Relaxed crystal structures

Hf3W2Si3B (P63/mcm), relaxed in r2SCAN:
{"group": "P6_3/mcm", "cell": {"a": 7.724, "c": 5.244}, "sites": [["W", "4d", "1/3", "2/3", 0], ["Hf", "6g", 0.2493, 0, 0.25], ["Si", "6g", 0.5964, 0, 0.25], ["B", "2b", 0, 0, 0]]}

Hf3Ti2Si3B (P63/mcm), relaxed in r2SCAN:
{"group": "P6_3/mcm", "cell": {"a": 7.816, "c": 5.294}, "sites": [["Ti", "4d", "1/3", "2/3", 0], ["Hf", "6g", 0.249, 0, 0.25], ["Si", "6g", 0.5977, 0, 0.25], ["B", "2b", 0, 0, 0]]}

Hf5Ir3B (P63/mcm), relaxed in PBEsol:
{"group": "P6_3/mcm", "cell": {"a": 7.985, "c": 5.494}, "sites": [["Hf", "4d", "1/3", "2/3", 0], ["Hf", "6g", 0.2417, 0, 0.25], ["Ir", "6g", 0.5881, 0, 0.25], ["B", "2b", 0, 0, 0]]}

Sc2Hf3Si3C (P63/mcm), relaxed in r2SCAN:
{"group": "P6_3/mcm", "cell": {"a": 7.843, "c": 5.661}, "sites": [["Sc", "4d", "1/3", "2/3", 0], ["Hf", "6g", 0.2301, 0, 0.25], ["Si", "6g", 0.5986, 0, 0.25], ["C", "2b", 0, 0, 0]]}

Sc2Hf3BP3 (P63/mcm), relaxed in PBEsol:
{"group": "P6_3/mcm", "cell": {"a": 7.716, "c": 5.367}, "sites": [["Sc", "4d", "1/3", "2/3", 0], ["Hf", "6g", 0.2495, 0, 0.25], ["P", "6g", 0.6023, 0, 0.25], ["B", "2b", 0, 0, 0]]}

Hf5OsGe3 (P63/mcm), relaxed in PBEsol:
{"group": "P6_3/mcm", "cell": {"a": 8.232, "c": 5.598}, "sites": [["Hf", "4d", "1/3", "2/3", 0], ["Hf", "6g", 0.2691, 0, 0.25], ["Ge", "6g", 0.6049, 0, 0.25], ["Os", "2b", 0, 0, 0]]}

Hf5Si3B (P63/mcm), relaxed in PBEsol:
{"group": "P6_3/mcm", "cell": {"a": 7.882, "c": 5.48}, "sites": [["Hf", "4d", "1/3", "2/3", 0], ["Hf", "6g", 0.2453, 0, 0.25], ["Si", "6g", 0.6023, 0, 0.25], ["B", "2b", 0, 0, 0]]}

Hf5Ge3N (P63/mcm), relaxed in r2SCAN:
{"group": "P6_3/mcm", "cell": {"a": 7.88, "c": 5.581}, "sites": [["Hf", "4d", "1/3", "2/3", 0], ["Hf", "6g", 0.2334, 0, 0.25], ["Ge", "6g", 0.5964, 0, 0.25], ["N", "2b", 0, 0, 0]]}
